Relaxed crystal structures

Rb2TaF7 (Pmmn), relaxed in r2SCAN:
{"group": "Pmmn", "origin": 2, "cell": {"a": 5.847, "b": 5.952, "c": 10.466}, "sites": [["Rb", "2a", 0.25, 0.25, 0.1386], ["Rb", "2b", 0.25, 0.75, 0.5056], ["Ta", "2a", 0.25, 0.25, 0.7431], ["F", "2a", 0.25, 0.25, 0.5507], ["F", "4e", 0.25, 0.0499, 0.8913], ["F", "8g", 0.0076, 0.0365, 0.7015]]}

RbLaF4 (I41/amd), relaxed in r2SCAN:
{"group": "I4_1/amd", "origin": 2, "cell": {"a": 6.17, "c": 11.428}, "sites": [["Rb", "4a", 0, 0.75, 0.125], ["La", "4b", 0, 0.25, 0.375], ["F", "16f", 0.2937, 0, 0]]}

RbBeF3 (Pm-3m), relaxed in r2SCAN:
{"group": "Pm-3m", "cell": {"a": 3.807}, "sites": [["Rb", "1a", 0, 0, 0], ["Be", "1b", 0.5, 0.5, 0.5], ["F", "3c", 0, 0.5, 0.5]]}
